Relaxed point defects in Sr5Sn2N6 (C2/c)

Each is one defect in a periodic cell, named by the atoms that it adds and removes. Nearby atoms may have rearranged, and its site needn't be the most stable one. Unless it was free, the lattice is the bulk crystal's, which may come from another functional.

One interstitial N atom (N37Sn12Sr30, charge +2, atomic moments summing to 0.6 μB), loosely relaxed in r2SCAN:
79
Lattice="10.8347 0 -0.0125 5.4173 10.2491 -0.0062 -2.3846 0 13.5855" pbc="T T T"
Sr 10.343 5.201 0.002
Sr 4.952 8.788 0.041
Sr 6.112 5.191 0.143
Sn 8.3 10.126 0.793
N 8.114 6.721 0.921
N 8.499 0.503 1.023
N 3.295 4.007 0.981
Sn 13.856 6.138 1.016
Sn 8.283 2.696 1.063
N 9.547 8.436 1.512
N 9.078 7.23 1.643
N 10.111 3.304 1.703
N 4.808 6.853 1.712
N 6.672 10.129 2.027
N 6.608 3.148 2.14
N 12.217 6.61 2.138
Sr 6.633 0.704 2.945
Sr 12.141 4.107 2.861
Sr 6.662 7.729 3.073
Sr 10.246 1.028 3.392
Sr 4.869 4.313 3.454
Sr 8.478 4.252 3.834
Sr 10.523 7.494 3.778
Sr 14.002 7.692 3.769
Sr 2.921 0.635 4.017
N 3.075 3.149 4.728
N 13.834 10.197 4.657
N 8.458 6.708 4.815
N 10.441 10.124 4.944
N 10.418 3.431 5.05
N 5.016 6.845 5.103
N 1.035 0.592 5.748
Sn 1.356 2.776 5.787
N 6.506 4.02 5.767
N 12.134 7.389 5.778
Sn 12.229 9.578 5.78
Sn 6.778 6.185 5.85
Sr 4.782 1.927 6.662
Sr 9.144 1.602 6.783
Sr 3.693 5.086 6.767
Sr 4.698 8.743 6.805
Sr 10.157 5.223 6.876
Sr 9.119 8.347 6.945
Sn 1.64 0.744 7.773
N 1.829 2.933 7.833
Sn 7.079 4.157 7.801
Sn 12.516 7.586 7.824
N 12.751 9.771 7.811
N 7.349 6.331 7.898
N 3.454 0.15 8.481
N 8.872 3.516 8.498
N 3.476 6.954 8.53
N 0.006 0.183 8.872
N 5.399 3.647 8.853
N 10.814 7.095 8.866
Sr 10.835 9.606 9.707
Sr -0.076 2.643 9.786
Sr 5.386 6.114 9.757
Sr 3.513 2.581 9.954
Sr 3.589 9.385 10.149
Sr 9.025 5.971 10.185
Sr 7.204 2.728 10.61
Sr 7.279 9.566 10.624
Sr 1.857 6.104 10.66
N 1.776 3.599 11.42
N 7.221 0.268 11.481
N 7.321 7.127 11.684
N 9.168 3.576 11.889
N 3.794 7.005 11.861
N 3.732 0.123 11.959
Sn 5.56 7.687 12.547
N 5.16 9.774 12.476
Sn 5.558 0.76 12.57
N 5.357 2.935 12.619
Sn 0.172 4.162 12.579
N 10.811 6.329 12.568
Sr 8.782 1.629 13.448
Sr 2.695 2.21 13.39
Sr 9.224 8.235 13.399

One interstitial N atom (N37Sn12Sr30, charge -2, atomic moments summing to 0.6 μB), loosely relaxed in r2SCAN:
79
Lattice="10.8347 0 -0.0125 5.4173 10.2491 -0.0062 -2.3846 0 13.5855" pbc="T T T"
Sr 4.899 1.887 0.013
Sr 5.011 8.575 0.036
Sr 11.46 8.272 0.092
Sn 8.269 2.82 0.675
N 3.087 3.87 1.021
Sn 13.729 6.084 1.019
N 8.525 7.391 0.97
Sn 8.377 9.549 0.973
N 13.519 9.238 1.086
N 10.04 3.224 1.682
N 4.75 6.606 1.712
N 10.177 10.174 1.672
N 6.613 3.196 1.92
N 14.371 9.83 1.866
N 12.063 6.539 2.145
N 6.748 10.092 2.09
Sr 6.721 0.753 2.885
Sr 11.999 4.108 2.861
Sr 6.671 7.592 2.905
Sr 4.821 4.328 3.226
Sr 10.343 0.895 3.449
Sr 10.357 7.718 3.488
Sr 14.006 7.806 3.609
Sr 8.472 4.098 3.706
Sr 3.117 0.784 3.794
N 3.063 3.259 4.695
N 8.482 6.611 4.661
N 13.907 10.189 4.865
N 10.408 3.383 5.073
N 5.005 6.849 5.062
N 10.447 10.218 5.058
N 1.14 0.58 5.721
N 6.497 3.98 5.728
Sn 6.794 6.137 5.736
Sn 1.385 2.753 5.764
N 11.883 7.438 5.804
Sn 12.221 9.597 5.832
Sr 4.721 1.936 6.688
Sr 3.764 5.07 6.66
Sr 10.117 5.3 6.703
Sr 9.204 1.587 6.811
Sr 9.195 8.397 6.829
Sr 4.694 8.691 6.813
Sn 1.674 0.702 7.758
N 1.918 2.873 7.808
Sn 7.101 4.118 7.771
N 7.355 6.288 7.779
Sn 12.504 7.548 7.83
N 12.778 9.704 7.892
N 3.489 0.086 8.422
N 8.925 3.549 8.453
N 3.484 6.863 8.463
N 5.452 3.528 8.83
N 0.013 0.188 8.858
N 10.823 7.079 8.909
Sr -0.041 2.666 9.754
Sr 5.372 5.968 9.832
Sr 10.844 9.617 9.76
Sr 3.537 2.517 10.021
Sr 9.016 5.927 10.118
Sr 3.641 9.38 10.257
Sr 7.317 9.56 10.629
Sr 1.825 6.122 10.656
Sr 7.138 2.727 10.782
N 7.288 7.127 11.392
N 1.859 3.643 11.469
N 7.261 0.188 11.698
N 3.826 0.414 11.669
N 9.255 3.431 11.816
N 3.803 7.037 11.794
N 5.766 4.039 12.543
Sn 5.639 7.583 12.511
N 5.406 9.777 12.528
Sn 0.18 4.116 12.569
N 10.826 6.274 12.564
Sn 5.524 0.464 12.826
Sr 3.629 5.04 13.446
Sr 9.018 1.529 13.546
Sr 7.782 5.206 13.459

One interstitial Sr atom (N36Sn12Sr31, charge +2), loosely relaxed in r2SCAN:
79
Lattice="10.8347 0 -0.0125 5.4173 10.2491 -0.0062 -2.3846 0 13.5855" pbc="T T T"
Sr 4.85 1.902 0.219
N 8.862 0.618 0.85
Sn 13.691 6.354 0.899
Sn 8.268 2.682 1.026
N 3.047 4.17 1.032
N 8.5 7.421 1.004
Sn 8.294 9.588 1.022
N 4.702 6.836 1.63
N 10.043 3.452 1.669
N 4.613 0.004 1.885
N 6.53 3.225 1.992
N 12.195 7.199 2.015
Sr 12.457 9.835 2.097
N 6.607 10.134 2.071
Sr 12.002 4.291 2.859
Sr 6.58 7.683 2.942
Sr 4.666 4.595 3.132
Sr 10.169 7.8 3.328
Sr 10.246 1.026 3.408
Sr 8.59 4.331 3.69
Sr 2.972 0.689 3.898
Sr 13.92 7.609 3.95
Sr 6.115 1.938 4.161
N 8.081 0.089 4.404
N 3.086 3.245 4.58
N 8.456 6.696 4.687
N 10.491 3.416 4.946
N 5 6.698 5.061
N 10.249 10.24 5.355
Sn 1.415 2.737 5.711
N 6.688 3.879 5.659
Sn 6.809 6.055 5.703
N 11.967 7.405 5.656
Sn 12.119 9.562 5.748
N 0.998 0.577 5.753
Sr 10.185 5.241 6.675
Sr 9.209 1.45 6.8
Sr 3.799 4.859 6.754
Sr 9.127 8.33 6.819
Sr 4.912 8.462 6.981
Sr 4.556 1.709 7.203
N 2.017 2.827 7.746
Sn 7.124 4.059 7.735
Sn 12.553 7.492 7.698
N 12.885 9.648 7.726
Sn 1.632 0.688 7.777
N 7.224 6.247 7.772
N 8.958 3.476 8.392
N 3.494 6.807 8.433
N 8.792 10.207 8.587
N 10.862 6.959 8.754
N -0.019 0.209 8.882
N 5.509 3.478 8.873
Sr 0.083 2.724 9.712
Sr 5.391 5.971 9.762
Sr 10.781 9.34 9.779
Sr 8.998 5.909 9.999
Sr 3.624 9.27 10.127
Sr 7.44 2.469 10.422
Sr 3.738 2.566 10.461
Sr 1.841 6.094 10.572
Sr 7.221 9.631 10.663
N 7.216 0.069 11.347
N 7.216 7.025 11.42
N 1.865 3.674 11.576
N 9.237 3.473 11.785
N 3.794 6.923 11.808
N 3.779 0.144 12.03
N 10.705 6.369 12.447
Sn 5.669 0.739 12.491
N 5.613 2.968 12.503
Sn 5.566 7.582 12.545
Sn 0.134 4.209 12.572
N 5.325 9.743 12.571
Sr 7.584 4.916 13.155
Sr 8.802 8.078 13.22
Sr 3.478 5.059 13.506
Sr 2.635 8.776 13.538
Sr 8.974 1.576 13.564

One interstitial Sn atom (N36Sn13Sr30, charge +4), loosely relaxed in r2SCAN:
79
Lattice="10.8347 0 -0.0125 5.4173 10.2491 -0.0062 -2.3846 0 13.5855" pbc="T T T"
Sn 13.686 6.472 0.882
N 8.359 0.457 0.985
Sn 8.147 2.651 1.079
N 2.804 4.348 1.108
N 8.671 7.393 1.052
Sn 8.492 9.527 1.137
N 10.024 3.163 1.689
N 4.681 6.864 1.666
N 12.256 7.624 1.9
N 4.883 0.076 2.004
N 6.51 3.416 2.032
Sn 12.346 9.721 2.108
N 6.739 10.083 2.092
Sr 11.962 4.056 2.942
Sr 6.658 7.545 2.925
Sr 4.589 4.609 3.115
Sr 10.177 0.931 3.332
Sr 10.231 7.673 3.49
Sr 8.508 4.183 3.779
Sr 13.979 7.606 3.919
Sr 5.852 1.877 3.999
N 13.208 10.185 3.99
Sr 2.854 0.539 4.06
N 3.053 3.093 4.606
N 8.458 6.569 4.716
N 10.443 3.309 5.004
N 5.006 6.653 5.062
N 10.18 10.123 5.4
N 11.976 7.322 5.584
Sn 12.065 9.489 5.645
N 6.625 3.771 5.706
Sn 6.787 5.967 5.727
N 0.929 0.509 5.824
Sn 1.378 2.673 5.779
Sr 10.164 5.198 6.689
Sr 3.786 4.831 6.771
Sr 9.217 1.451 6.888
Sr 9.07 8.257 6.901
Sr 4.955 8.407 7.011
Sr 4.579 1.696 7.143
N 13.084 9.59 7.481
Sn 12.563 7.46 7.638
Sn 1.624 0.656 7.826
N 2.01 2.792 7.803
Sn 7.103 3.998 7.769
N 7.199 6.196 7.794
N 8.939 3.448 8.47
N 3.463 6.777 8.473
N 8.804 10.19 8.577
N 10.861 7.017 8.729
N -0.023 0.189 8.948
N 5.492 3.43 8.916
Sr 0.052 2.684 9.797
Sr 5.384 5.933 9.786
Sr 10.779 9.374 9.77
Sr 9.008 5.861 10.002
Sr 3.583 9.247 10.073
Sr 3.642 2.524 10.308
Sr 7.391 2.545 10.538
Sr 1.859 6.119 10.573
Sr 7.226 9.502 10.583
N 7.21 6.904 11.446
N 7.32 0.12 11.517
N 1.881 3.673 11.676
N 3.814 0.085 11.839
N 9.251 3.483 11.854
N 3.819 7.03 11.872
N 10.739 6.431 12.433
Sn 5.625 0.707 12.483
N 5.437 2.874 12.582
Sn 0.138 4.272 12.609
Sn 5.638 7.587 12.598
N 5.678 9.799 12.691
Sr 8.854 8.102 13.08
Sr 7.648 4.908 13.308
Sr 9.168 1.529 13.502
Sr 2.567 1.742 13.536
Sr 3.515 5.002 13.482
Sr 2.676 8.731 13.551

One interstitial Sn atom (N36Sn13Sr30, charge +2), loosely relaxed in r2SCAN:
79
Lattice="10.8347 0 -0.0125 5.4173 10.2491 -0.0062 -2.3846 0 13.5855" pbc="T T T"
Sr 11.292 1.501 0.002
Sr 10.354 5.232 0.079
N 8.846 0.598 0.899
Sn 8.312 2.71 1.032
N 3.463 4.241 1.049
Sn 13.601 6.27 0.99
Sn 8.2 9.616 1.039
N 8.418 7.446 1.099
N 4.566 0.037 1.741
N 10.111 3.309 1.702
N 4.095 7.633 1.828
N 11.839 6.298 2.049
Sn 13.438 9.212 2.012
N 6.688 3.344 2.079
N 1.194 0 2.168
Sr 12.159 3.932 2.812
Sr 6.366 7.784 3.007
Sr 6.189 1.125 3.224
Sr 10.167 7.773 3.207
Sr 10.26 1.042 3.51
Sr 4.931 4.297 3.551
Sr 8.611 4.356 3.737
Sr 2.942 0.662 3.979
Sr 13.614 6.963 4.136
N 13.698 9.809 4.146
N 8.383 6.812 4.663
N 3.093 3.211 4.752
N 10.434 3.392 5.081
N 4.963 6.626 5.077
N 10.4 10.223 5.163
Sn 12.219 9.461 5.612
N 6.662 3.905 5.733
N 1.008 0.592 5.793
Sn 1.384 2.776 5.824
Sn 6.813 6.103 5.755
N 11.79 7.363 5.813
Sr 10.165 5.295 6.794
Sr 9.187 8.353 6.774
Sr 4.813 8.599 6.809
Sr 9.196 1.574 6.915
Sr 4.787 1.794 6.866
Sr 3.805 4.839 7.006
N 13.067 9.683 7.526
Sn 1.687 0.713 7.798
Sn 7.137 4.117 7.801
N 7.331 6.285 7.804
Sn 12.551 7.557 7.771
N 1.974 2.883 7.861
N 3.48 0.059 8.496
N 3.506 6.896 8.501
N 8.917 3.482 8.564
N 0.028 0.197 8.887
N 5.459 3.591 8.881
N 10.902 7.033 8.883
Sr 0.016 2.645 9.847
Sr 5.46 6.073 9.778
Sr 10.742 9.414 9.795
Sr 3.615 9.358 10.055
Sr 3.643 2.466 10.168
Sr 9.109 5.92 10.25
Sr 1.895 6.021 10.569
Sr 7.212 9.487 10.612
Sr 7.312 2.711 10.672
N 7.198 0.171 11.368
N 1.873 3.562 11.533
N 7.252 7.017 11.538
N 3.768 0.04 11.901
N 3.806 6.805 11.894
N 9.277 3.496 11.98
Sn 5.586 0.696 12.524
N 10.8 6.348 12.506
N 5.318 2.824 12.587
Sn 0.252 4.176 12.645
Sn 5.572 7.51 12.625
N 5.273 9.678 12.562
Sr 2.598 8.656 13.254
Sr 3.591 4.763 13.417
Sr 8.741 8.345 13.467
Sr 2.519 1.796 13.562

One interstitial Sn atom (N36Sn13Sr30, charge +3, atomic moments summing to 0.6 μB), relaxed in r2SCAN:
79
Lattice="10.8347 0 -0.0125 5.4173 10.2491 -0.0062 -2.3846 0 13.5855" pbc="T T T"
Sr 4.971 1.828 0.103
Sn 13.692 6.427 0.909
N 8.503 0.463 0.974
N 8.655 7.452 1.044
Sn 8.181 2.641 1.077
N 2.944 4.278 1.082
Sn 8.419 9.597 1.079
N 10.036 3.223 1.686
N 4.706 6.843 1.653
N 12.294 7.614 1.92
N 4.847 0.056 1.994
N 6.526 3.393 2.015
Sn 12.399 9.754 2.09
N 6.675 10.097 2.101
Sr 12.019 4.017 2.888
Sr 6.643 7.59 2.927
Sr 4.633 4.611 3.161
Sr 10.176 0.936 3.349
Sr 10.218 7.704 3.4
Sr 8.549 4.22 3.753
Sr 13.961 7.586 3.932
Sr 2.882 0.544 4.029
Sr 5.898 1.859 4.004
N 13.257 10.176 4.023
N 3.084 3.095 4.611
N 8.471 6.601 4.713
N 10.472 3.317 4.983
N 5.012 6.655 5.066
N 10.199 10.148 5.413
N 11.963 7.327 5.607
N 6.642 3.792 5.682
Sn 6.804 5.986 5.719
Sn 12.08 9.488 5.65
N 0.951 0.506 5.821
Sn 1.4 2.67 5.766
Sr 10.195 5.222 6.649
Sr 3.792 4.83 6.79
Sr 9.223 1.453 6.884
Sr 9.092 8.275 6.884
Sr 4.942 8.413 7.016
Sr 4.574 1.687 7.168
N 13.087 9.598 7.497
Sn 12.561 7.479 7.655
Sn 1.625 0.66 7.83
N 2.013 2.798 7.797
Sn 7.104 4.011 7.751
N 7.198 6.206 7.792
N 8.938 3.459 8.449
N 3.459 6.774 8.475
N 8.793 10.188 8.6
N 10.857 7 8.734
N -0.028 0.205 8.944
N 5.496 3.437 8.905
Sr 0.055 2.705 9.774
Sr 5.373 5.933 9.792
Sr 10.74 9.332 9.814
Sr 8.988 5.873 9.982
Sr 3.608 9.242 10.121
Sr 3.666 2.523 10.369
Sr 7.401 2.479 10.489
Sr 1.843 6.092 10.578
Sr 7.192 9.551 10.647
N 7.247 0.065 11.45
N 7.195 6.935 11.439
N 1.857 3.657 11.636
N 9.228 3.464 11.839
N 3.776 0.103 11.909
N 3.797 6.959 11.864
Sn 5.618 0.7 12.5
N 10.725 6.397 12.459
N 5.518 2.882 12.568
Sn 0.124 4.238 12.606
Sn 5.598 7.562 12.601
N 5.426 9.736 12.636
Sr 8.833 8.079 13.142
Sr 7.592 4.87 13.241
Sr 9.103 1.513 13.51
Sr 3.448 5.024 13.513
Sr 2.658 8.727 13.545

N in place of one Sr atom (N37Sn12Sr29, charge +1), loosely relaxed in r2SCAN:
78
Lattice="10.8347 0 -0.0125 5.4173 10.2491 -0.0062 -2.3846 0 13.5855" pbc="T T T"
Sr 10.43 5.695 -0.011
Sr 5.928 5.064 0.058
Sr 11.377 8.664 0.19
Sr 5.102 9.352 0.189
N 10.507 3.208 0.716
Sn 8.317 2.685 0.856
Sn 13.778 6.312 0.918
N 8.311 0.553 1.001
N 8.701 7.43 1.029
Sn 8.311 9.627 0.966
N 3.468 4.157 1.139
N 4.674 7.097 1.608
N 4.691 0.063 1.696
N 12.079 6.639 2.05
N 6.897 3.425 2.12
N 6.737 9.969 2.226
Sr 12.196 4.061 2.74
Sr 6.698 7.535 2.903
Sr 6.646 0.854 3.026
Sr 4.889 4.349 3.429
Sr 10.284 7.687 3.457
Sr 10.394 0.74 3.627
Sr 3.129 0.724 3.812
Sr 13.927 7.587 3.815
Sr 8.41 4.142 4.007
N 3.106 3.215 4.683
N 10.527 3.321 4.731
N 13.849 10.045 4.716
N 8.495 6.595 4.801
N 5.003 6.69 5.061
N 10.401 10.098 5.098
N 1.123 0.525 5.728
Sn 1.388 2.684 5.68
N 6.576 3.905 5.799
Sn 6.786 6.099 5.829
N 11.962 7.293 5.762
Sn 12.198 9.465 5.777
Sr 10.3 5.225 6.694
Sr 4.729 1.8 6.779
Sr 3.713 4.916 6.816
Sr 9.126 8.384 6.779
Sr 4.732 8.528 6.906
Sr 9.069 1.383 6.999
N 1.737 2.917 7.75
Sn 1.599 0.713 7.771
Sn 12.515 7.496 7.81
N 12.768 9.667 7.805
Sn 7.067 4.066 7.851
N 7.22 6.255 7.885
N 3.401 0.095 8.46
N 3.461 6.826 8.507
N 8.852 3.46 8.639
N -0.069 0.159 8.847
N 10.812 6.988 8.826
N 5.4 3.444 8.87
Sr 10.768 9.468 9.664
Sr -0.008 2.599 9.787
Sr 5.299 5.912 9.865
Sr 8.933 5.99 9.975
Sr 3.571 2.441 10.201
Sr 3.63 9.244 10.328
Sr 7.229 9.396 10.612
Sr 7.229 2.51 10.68
Sr 1.731 6.082 10.74
N 7.074 0.036 11.367
N 1.701 3.507 11.52
N 7.186 6.898 11.461
N 3.678 0.061 11.862
N 3.799 6.816 11.852
N 9.235 3.073 12.259
Sn 5.505 0.662 12.492
N 5.142 2.82 12.508
N 10.554 6.052 12.539
N 5.354 9.606 12.519
Sn 5.566 7.495 12.607
Sn 0.233 4.007 12.83
N 8.204 2.858 13.026
Sr 2.621 1.894 13.54

N in place of one Sr atom (N37Sn12Sr29, charge +3), loosely relaxed in r2SCAN:
78
Lattice="10.8347 0 -0.0125 5.4173 10.2491 -0.0062 -2.3846 0 13.5855" pbc="T T T"
Sr 11.482 1.589 -0.014
Sr 10.37 5.225 -0.003
Sr 11.343 8.316 -0.005
Sr 4.917 8.652 0.046
Sr 4.883 1.875 0.11
N 2.986 3.836 0.932
Sn 13.678 6.015 0.865
Sn 8.277 2.68 0.971
N 8.57 7.339 1.049
Sn 8.267 9.505 1.036
N 8.495 0.484 1.09
N 10.076 3.271 1.696
N 4.634 6.639 1.656
N 10.034 10.154 1.794
N 12.065 6.621 2.026
N 6.624 3.229 2.061
N 6.595 9.951 2.146
Sr 12.021 4.14 2.863
Sr 6.605 7.456 2.884
Sr 6.566 0.777 2.963
Sr 10.131 0.866 3.135
Sr 4.708 4.29 3.15
Sr 10.21 7.741 3.284
Sr 13.902 7.583 3.637
Sr 8.541 4.249 3.69
Sr 3.025 0.635 3.847
N 3.026 3.113 4.59
N 13.819 10.074 4.624
N 8.507 6.688 4.766
N 10.414 3.476 5.082
N 5.057 6.611 5.058
N 10.334 10.068 5.221
Sn 1.349 2.746 5.711
N 6.912 3.722 5.812
Sn 6.866 6.024 5.77
N 12.358 7.253 5.83
Sn 12.197 9.459 5.756
N 0.76 0.623 6.121
Sr 8.958 1.676 6.354
Sr 4.614 8.703 6.512
Sr 4.765 2.018 6.625
Sr 3.412 5.265 6.604
Sr 10.277 5.49 6.635
Sr 9.026 8.444 6.928
N 2.269 2.994 7.624
Sn 7.031 4.093 7.832
N 12.849 9.837 7.763
Sn 1.753 1.019 7.876
N 7.521 6.102 7.851
Sn 12.603 7.693 7.913
N 3.614 7.059 8.526
N 9.602 3.44 8.686
N 8.598 10.218 8.728
N 10.837 7.173 8.814
N 9.985 2.372 9.042
N 5.61 3.384 9.004
N -0.468 1.287 9.335
Sr 5.418 6.034 9.817
Sr 10.793 9.579 9.756
Sr 3.619 2.496 10.315
Sr 9.162 5.996 10.312
Sr 3.644 9.301 10.374
Sr 1.86 6.041 10.628
Sr 7.276 2.519 10.791
Sr 7.251 9.576 10.829
N 7.202 0.038 11.54
N 7.253 7.077 11.48
N 2.046 3.704 11.672
N 9.086 3.545 11.943
N 3.81 6.901 11.851
N 3.75 0.051 11.959
Sn 0.173 4.001 12.392
N 10.727 6.233 12.441
N 5.371 2.779 12.526
Sn 5.564 0.599 12.65
Sn 5.594 7.499 12.609
N 5.266 9.677 12.604
Sr 3.561 4.923 13.471

N in place of one Sr atom (N37Sn12Sr29, charge -1), loosely relaxed in r2SCAN:
78
Lattice="10.8347 0 -0.0125 5.4173 10.2491 -0.0062 -2.3846 0 13.5855" pbc="T T T"
Sr 10.213 5.27 0.05
Sr 11.316 8.437 0
Sr 4.85 1.938 0.093
N 2.9 3.883 0.902
Sn 13.647 6.056 0.871
Sn 8.227 2.727 1.035
N 8.478 7.366 0.974
Sn 8.235 9.535 1.009
N 8.477 0.548 1.052
N 4.606 6.692 1.64
N 10.028 10.161 1.732
N 10.004 3.346 1.791
N 12.012 6.686 1.987
N 6.541 3.242 2.074
N 6.558 10.046 2.084
Sr 11.981 4.22 2.879
Sr 6.547 7.558 2.894
Sr 6.508 0.804 2.985
Sr 10.157 0.951 3.268
Sr 4.782 4.363 3.353
Sr 10.243 7.729 3.449
Sr 13.868 7.669 3.696
Sr 2.963 0.654 3.879
Sr 8.424 4.222 3.911
N 2.944 3.166 4.453
N 8.341 6.728 4.634
N 13.815 10.166 4.686
N 4.983 6.962 5.04
N 10.359 10.155 5.121
N 10.343 3.427 5.195
Sn 1.371 2.759 5.671
N 6.15 4.132 5.659
N 12.067 7.413 5.711
Sn 6.735 6.19 5.795
Sn 12.182 9.58 5.803
N 0.993 0.623 5.872
Sr 9.242 1.498 6.673
Sr 3.739 5.018 6.693
Sr 4.679 8.749 6.665
Sr 4.668 1.91 6.759
Sr 9.14 8.27 6.864
Sr 10.266 4.933 7.256
N 2.29 2.999 7.571
Sn 7.137 3.891 7.56
N 7.544 6.091 7.789
Sn 12.573 7.543 7.764
N 12.796 9.712 7.839
Sn 1.668 0.995 7.857
N 3.583 6.94 8.438
N 3.318 0.035 8.559
N 10.898 7.003 8.847
N 9.948 2.639 8.921
N 5.547 3.546 8.853
N -0.086 0.442 8.952
N 9.934 1.48 9.395
Sr 5.564 6.012 9.633
Sr 10.79 9.507 9.748
Sr 3.596 9.303 10.247
Sr 3.696 2.584 10.252
Sr 7.618 2.476 10.411
Sr 9.132 6.046 10.428
Sr 1.929 6.008 10.559
Sr 7.229 9.684 10.711
N 7.215 0.124 11.513
N 7.264 7.179 11.458
N 2.018 3.698 11.67
N 3.782 6.949 11.822
N 3.776 0.141 11.907
N 9.006 3.695 12.002
Sn 0.136 4.061 12.374
N 10.805 6.328 12.416
Sn 5.567 7.586 12.52
Sn 5.588 0.773 12.574
N 5.361 2.931 12.576
N 5.271 9.758 12.569
Sr 3.549 4.998 13.489
Sr 8.988 1.648 13.562
Sr 2.477 8.694 13.571

N in place of one Sr atom (N37Sn12Sr29, charge -3), loosely relaxed in r2SCAN:
78
Lattice="10.8347 0 -0.0125 5.4173 10.2491 -0.0062 -2.3846 0 13.5855" pbc="T T T"
Sr 5.083 1.788 0.069
Sr 5.864 5.017 0.153
Sn 8.284 2.726 0.943
Sn 13.766 6.109 1.042
Sn 8.297 9.552 1.028
N 8.522 0.606 1.088
N 8.453 7.391 1.137
N 3.261 3.911 1.244
N 10.134 10.099 1.717
N 9.98 3.441 1.776
N 4.685 6.552 1.943
N 6.605 3.195 2.05
N 12.101 6.668 2.129
N 6.746 10.205 2.205
Sr 12.008 4.14 2.902
Sr 6.502 7.719 2.923
Sr 6.637 0.724 2.953
Sr 10.209 0.957 3.307
Sr 10.188 7.711 3.289
Sr 4.818 4.307 3.412
Sr 3.088 0.812 3.837
Sr 8.447 4.21 3.771
Sr 13.885 7.567 3.839
N 8.428 6.684 4.719
N 13.825 10.069 4.687
N 3.035 3.238 4.805
N 10.413 3.311 5.014
N 10.381 10.14 5.134
N 4.94 6.82 5.197
N 6.421 4.003 5.699
N 1.128 0.526 5.826
Sn 1.348 2.69 5.822
Sn 6.754 6.148 5.775
N 11.956 7.325 5.804
Sn 12.19 9.491 5.804
Sr 9.22 1.425 6.734
Sr 10.134 5.204 6.745
Sr 9.149 8.392 6.742
Sr 4.644 1.822 6.813
Sr 3.774 4.955 6.801
Sr 4.697 8.621 6.931
Sn 7.075 4.04 7.711
N 7.324 6.225 7.817
Sn 12.539 7.462 7.846
N 12.768 9.634 7.834
Sn 1.626 0.682 7.886
N 1.849 2.851 7.889
N 8.908 3.359 8.162
N 3.454 0.044 8.517
N 3.518 6.837 8.529
N 5.42 3.462 8.815
N -0.032 0.086 8.941
N 10.881 6.955 8.92
Sr -0.17 2.674 9.822
Sr 5.397 5.913 9.849
Sr 10.801 9.419 9.751
Sr 8.887 6.008 10.014
Sr 3.622 2.453 10.27
Sr 3.633 9.133 10.364
Sr 7.229 2.44 10.497
Sr 7.21 9.484 10.737
Sr 1.702 5.948 10.829
N 8.952 3.994 11.175
N 7.179 0.038 11.421
N 1.783 3.41 11.611
N 7.241 7.056 11.59
N 3.894 6.603 11.801
N 9.218 10.162 11.944
N 9.205 2.914 12.104
N 5.349 2.726 12.478
Sn 5.616 0.521 12.634
N 5.343 9.604 12.575
N 10.656 5.92 12.668
Sn 5.522 7.442 12.675
Sn 0.184 3.774 12.855
Sr 8.027 4.96 13.26
Sr 8.762 0.864 13.456
Sr 8.878 8.181 13.555

N in place of one Sr atom (N37Sn12Sr29, charge -5), relaxed in r2SCAN:
78
Lattice="10.8347 0 -0.0125 5.4173 10.2491 -0.0062 -2.3846 0 13.5855" pbc="T T T"
Sr 4.537 1.733 0.024
Sr 5.094 9.148 0.112
N 3.092 4.121 0.796
Sn 13.701 6.27 0.851
N 8.553 0.477 1.047
N 8.404 7.21 1.132
Sn 8.222 9.414 1.096
Sn 8.149 2.676 1.227
N 6.118 3.009 1.22
N 10.099 3.439 1.548
N 4.646 6.954 1.574
N 10.016 9.999 1.81
N 12.135 6.763 2.099
N 6.642 9.941 2.269
Sr 12.227 4.069 2.63
Sr 6.707 0.531 2.831
Sr 6.526 7.549 3.003
Sr 10.141 1.1 3.057
Sr 9.058 4.71 3.371
Sr 10.344 7.831 3.431
N 7.855 2.625 3.454
Sr 5.458 3.73 3.57
Sr 13.991 7.513 3.8
Sr 3.092 0.636 3.913
N 3.19 3.153 4.608
N 14.003 9.931 4.735
N 8.518 6.834 4.845
N 10.666 3.566 4.886
N 5.093 6.911 5.179
N 10.498 10.195 5.17
Sr 8.59 2.219 5.738
Sn 1.482 2.715 5.704
N 12.02 7.355 5.727
N 1.281 0.54 5.815
Sn 12.307 9.534 5.81
Sn 6.858 6.195 5.883
N 6.364 4.079 5.982
Sr 3.838 5.055 6.618
Sr 4.772 9.076 6.637
Sr 10.255 5.314 6.69
Sr 9.266 8.417 6.877
Sr 4.738 1.852 6.962
N 2.089 2.889 7.731
Sn 12.576 7.492 7.771
Sn 1.766 0.74 7.854
Sn 7.168 4.151 7.912
N 7.426 6.315 7.928
N 12.667 9.632 7.896
N 9.046 3.456 8.048
N 3.518 6.838 8.484
N 3.558 0.075 8.56
N 10.899 6.903 8.795
N 0.17 0.129 9.002
N 5.599 3.476 9.033
Sr 0.037 2.726 9.497
Sr 5.438 6.028 9.757
Sr 10.797 9.303 9.877
Sr 9.063 5.938 10.116
Sr 3.703 9.196 10.186
Sr 7.491 2.223 10.462
Sr 3.823 2.495 10.483
Sr 1.892 6.058 10.597
Sr 7.29 9.485 10.711
N 9.263 3.646 11.337
N 1.8 3.602 11.393
N 12.589 10.105 11.425
N 7.297 6.966 11.524
N 3.913 6.8 11.725
N 3.8 0.099 11.97
N 5.854 2.807 12.411
Sn 0.066 4.154 12.411
N 10.765 6.369 12.389
Sn 5.666 0.712 12.624
Sn 5.616 7.395 12.637
N 5.47 9.531 12.618
Sr 7.583 4.591 13.015
Sr 8.84 8.151 13.507
Sr 3.27 5.024 13.553
